Relaxed structures from a DFT study of interstitial F in amorphous In-Ga-Zn oxide (In:Ga:Zn = 3:1:1)

They can include metastable forms and reference structures, such as a clean host or a free molecule. Learned potentials proposed many of the starting structures, and made any amorphous part.

A periodic cell (FGa14In42O98Zn14, charge -1), relaxed in r2SCAN:
169
Lattice="12.9138 0 0 0 12.9138 0 0 0 12.9138" pbc="T T T"
In 5.06 7.258 0.058
In 4.873 10.622 0.131
O 3.784 12.451 0.144
O 11.314 1.766 0.329
Ga 5.103 0.8 0.428
Ga 9.42 1.399 0.381
O 4.09 2.456 0.359
O 8.743 9.681 0.508
O 1.101 5.889 0.584
O 11.678 8.358 0.627
In 2.035 2.438 0.688
Zn 2.393 8.992 0.94
O 11.303 4.78 0.976
In 0.036 12.726 0.951
O 5.945 5.369 1.116
O 8.611 6.124 1.135
O 1.079 10.807 1.203
O 6.418 11.791 1.22
Ga 2.792 5.819 1.27
O 6.194 8.436 1.497
O 11.349 11.27 1.627
Ga 11.831 2.985 1.699
In 12.407 6.595 1.703
O 3.619 7.363 1.696
Ga 12.533 9.669 1.717
O 5.999 1.496 1.834
F 7.858 3.671 1.899
O 3.798 10.127 1.922
O 1.862 0.62 1.965
In 5.342 3.542 2.046
O 8.962 1.053 2.105
O 0.709 3.149 2.098
O 1.025 8.311 2.123
O 3.225 4.297 2.176
In 7.487 10.102 2.156
Ga 7.291 0.24 2.457
In 2.712 11.738 2.493
In 7.113 6.663 2.593
O 12.09 0.766 2.707
In 9.642 4.875 2.754
In 4.648 8.62 3.12
O 10.849 3.266 3.214
O 8.344 11.693 3.174
In 10.308 12.563 3.16
O 8.318 8.482 3.324
O 11.041 6.499 3.421
O 11.94 9.254 3.443
O 0.864 6.041 3.591
In 0.894 0.923 3.848
In 1.989 4.125 3.871
Ga 1.434 7.822 3.862
O 8.109 5.472 3.967
O 6.03 10.011 3.972
O 5.455 3.496 4.061
O 5.782 7.145 4.083
In 10.216 8.377 4.117
O 1.106 11.603 4.06
O 6.609 0.67 4.272
O 3.795 12.224 4.315
O 3.155 7.942 4.436
O 2.574 2.104 4.48
Zn 4.641 1.818 4.609
O 10.826 11.112 4.706
Ga 12.602 10.463 4.82
O 9.964 0.868 4.925
Zn 6.91 4.416 5.031
In 5.837 11.799 4.999
Zn 8.164 1.444 5.149
In 12.222 5.608 5.08
O 0.297 3.72 5.163
In 11.264 2.526 5.252
O 0.683 8.768 5.265
In 7.321 8.873 5.294
O 10.515 4.549 5.582
O 3.019 4.854 5.646
In 4.382 6.636 5.584
O 0.02 1.187 5.803
In 2.375 11.514 5.821
O 9.247 8.275 5.952
O 8.095 3.177 6.095
O 7.653 10.957 6.111
Zn 1.486 2.452 6.209
In 9.683 11.818 6.257
O 5.763 5.279 6.437
O 5.117 1.933 6.508
O 0.172 11.09 6.526
O 5.83 8.119 6.596
O 0.346 6.456 6.674
O 2.855 9.768 6.731
Ga 1.634 8.339 6.841
O 4.94 11.779 6.913
Ga 9.539 4.316 7.134
O 8.298 0.508 7.16
In 4.372 3.883 7.174
Zn 1.862 5.306 7.235
O 3.046 7.117 7.26
O 2.152 12.815 7.396
O 10.771 2.748 7.536
In 6.981 2.213 7.634
O 2.726 2.533 7.6
Zn 6.806 6.633 7.628
In 4.696 9.653 7.569
O 10.867 12.903 7.64
In 0.056 0.064 7.716
O 10.332 10.362 7.79
In 3.985 0.675 7.906
O 8.27 5.372 7.917
Zn 9.447 8.688 7.896
Zn 12.291 9.955 7.959
In 7.032 11.874 8.057
Ga 9.795 1.312 8.387
O 0.626 8.563 8.373
O 10.844 5.132 8.515
O 0.587 4.523 8.74
O 3.264 4.878 8.736
In 12.52 6.599 8.683
O 6.316 10.108 8.701
O 5.917 0.625 8.831
O 5.734 3.42 8.818
Ga 11.893 3.561 8.917
O 8.514 2.487 9.033
Ga 3.738 6.729 9.028
O 8.028 7.882 8.954
O 10.888 7.837 9.124
O 0.155 1.867 9.236
O 5.589 6.522 9.296
O 12.55 11.489 9.286
O 4.159 8.698 9.393
In 2.033 3.025 9.51
In 9.331 6.316 9.574
In 10.392 11.604 9.58
O 8.332 11.872 9.705
Zn 6.492 4.901 9.878
O 10.447 0.797 10.119
O 3.475 1.41 10.087
O 2.274 7.07 10.133
In 6.339 8.604 10.095
In 5.547 1.991 10.4
In 2.478 9.148 10.54
Zn 9.248 3.15 10.636
O 11.276 3.474 10.748
O 2.196 11.307 10.721
O 8.243 4.933 10.797
O 12.521 6.264 10.914
Ga 0.373 11.111 10.936
O 10.484 10.023 11.017
In 12.11 1.423 11.189
In 11.612 8.238 11.256
O 0.507 9.308 11.326
Zn 2.721 0.114 11.413
O 2.121 3.702 11.531
O 5.887 3.786 11.513
In 1.541 5.727 11.452
In 7.425 11.961 11.548
O 10.033 6.825 11.609
O 6.241 10.279 11.562
O 6.147 0.664 11.833
O 6.766 7.373 11.778
Zn 11.2 5.115 11.937
Zn 4.075 4.018 11.981
O 12.148 12.15 11.972
O 1.095 1.097 12.255
O 3.654 8.957 12.342
O 8.679 2.782 12.415
O 3.59 5.812 12.438
O 9.106 12.627 12.559
In 7.571 4.542 12.808
In 8.597 7.774 12.754
In 10.301 10.953 12.816

A periodic cell (FGa14In42O98Zn14, charge -1), relaxed in HSE06:
169
Lattice="12.9138 0 0 0 12.9138 0 0 0 12.9138" pbc="T T T"
In 5.053 7.28 0.07
In 4.883 10.654 0.142
O 3.816 12.475 0.091
O 11.29 1.784 0.313
Ga 5.11 0.828 0.415
Ga 9.407 1.388 0.366
O 4.063 2.469 0.39
O 8.761 9.633 0.533
O 1.115 5.904 0.578
O 11.7 8.332 0.633
In 2.023 2.377 0.684
O 11.325 4.789 0.966
Zn 2.392 9.007 0.974
In 0.041 12.68 0.952
O 5.968 5.317 1.117
O 8.595 6.125 1.13
O 1.067 10.775 1.243
Ga 2.796 5.83 1.279
O 6.403 11.774 1.269
O 6.203 8.419 1.515
O 11.336 11.246 1.612
Ga 11.838 2.993 1.675
In 12.425 6.586 1.699
O 3.602 7.389 1.687
Ga 12.503 9.646 1.746
O 6.017 1.517 1.811
F 7.99 3.661 1.891
O 3.812 10.142 1.935
O 1.863 0.567 1.966
O 8.956 1.016 2.082
O 0.721 3.123 2.067
In 5.301 3.544 2.054
O 3.234 4.339 2.219
O 1.004 8.304 2.158
In 7.498 10.085 2.162
Ga 7.283 0.22 2.451
In 7.115 6.649 2.6
In 2.677 11.69 2.553
O 12.096 0.735 2.678
In 9.653 4.862 2.741
In 4.656 8.61 3.124
O 10.885 3.278 3.204
O 8.355 11.675 3.164
In 10.304 12.568 3.157
O 11.06 6.468 3.418
O 8.299 8.472 3.362
O 11.882 9.261 3.476
O 0.877 6.032 3.601
In 0.879 0.922 3.83
In 2.002 4.121 3.884
Ga 1.438 7.812 3.883
O 5.487 3.489 4.048
O 8.137 5.478 3.959
O 5.683 7.029 3.998
O 6.034 9.988 3.996
In 10.2 8.291 4.111
O 1.085 11.607 4.083
O 6.59 0.641 4.263
O 3.764 12.151 4.347
O 3.156 7.971 4.449
O 2.575 2.089 4.457
Zn 4.654 1.851 4.628
O 10.861 11.201 4.723
Ga 12.585 10.467 4.832
O 9.949 0.899 4.904
Zn 6.919 4.44 5.034
In 5.804 11.786 4.987
O 0.311 3.697 5.138
In 12.239 5.569 5.069
Zn 8.142 1.44 5.156
In 11.262 2.519 5.243
O 0.689 8.776 5.271
In 7.372 8.951 5.33
O 10.537 4.526 5.597
O 3.024 4.851 5.65
In 4.375 6.631 5.569
O 0.015 1.184 5.787
In 2.343 11.503 5.845
O 9.272 8.295 5.956
O 8.081 3.181 6.106
O 7.672 10.988 6.106
Zn 1.505 2.421 6.193
In 9.694 11.837 6.263
O 5.751 5.29 6.439
O 5.113 1.952 6.524
O 5.853 8.135 6.544
O 0.18 11.087 6.539
O 0.322 6.424 6.664
Ga 1.643 8.359 6.846
O 2.855 9.79 6.776
O 4.966 11.782 6.917
Ga 9.545 4.312 7.14
O 8.293 0.52 7.156
In 4.373 3.902 7.194
Zn 1.86 5.318 7.232
O 3.051 7.134 7.252
O 2.149 12.851 7.374
O 10.868 0.003 7.632
In 6.984 2.225 7.643
O 2.727 2.554 7.602
O 10.766 2.751 7.553
Zn 6.802 6.639 7.625
In 4.713 9.645 7.555
In 0.049 0.065 7.712
O 10.332 10.377 7.797
In 3.984 0.69 7.896
O 8.287 5.388 7.908
Zn 9.461 8.69 7.912
Zn 12.295 9.957 7.968
In 7.021 11.887 8.037
O 0.596 8.526 8.347
Ga 9.794 1.312 8.394
O 10.834 5.129 8.534
O 0.575 4.52 8.739
O 3.257 4.902 8.727
In 12.491 6.587 8.661
O 6.336 10.106 8.672
O 5.909 0.634 8.823
O 5.738 3.428 8.817
Ga 11.889 3.558 8.928
O 8.51 2.474 9.041
Ga 3.742 6.748 9.023
O 8.027 7.888 8.969
O 10.879 7.825 9.132
O 0.153 1.867 9.249
O 5.587 6.538 9.285
O 12.545 11.499 9.282
O 4.17 8.725 9.389
In 2.018 3.033 9.501
In 9.317 6.319 9.577
In 10.391 11.602 9.579
O 8.335 11.883 9.668
Zn 6.467 4.914 9.902
O 10.461 0.778 10.113
O 3.474 1.421 10.068
In 6.34 8.634 10.092
O 2.328 7.095 10.179
In 5.532 1.999 10.383
Zn 9.238 3.171 10.633
In 2.512 9.164 10.573
O 11.267 3.469 10.749
O 2.183 11.298 10.712
O 8.228 4.951 10.817
O 12.538 6.274 10.902
Ga 0.361 11.1 10.926
O 10.511 10.037 11.025
In 12.103 1.415 11.194
In 11.618 8.237 11.255
O 0.511 9.301 11.296
Zn 2.727 0.105 11.384
O 2.123 3.723 11.502
O 5.866 3.773 11.508
In 1.553 5.742 11.451
In 7.416 12.004 11.486
O 10.034 6.838 11.601
O 6.243 10.328 11.56
O 6.155 0.694 11.82
O 6.737 7.425 11.781
Zn 11.219 5.127 11.924
Zn 4.061 4.023 11.997
O 12.16 12.146 11.98
O 1.089 1.086 12.247
O 8.643 2.751 12.391
O 3.672 8.99 12.364
O 3.608 5.82 12.464
O 9.086 12.611 12.538
In 8.58 7.748 12.744
In 7.568 4.506 12.82
In 10.269 10.943 12.821
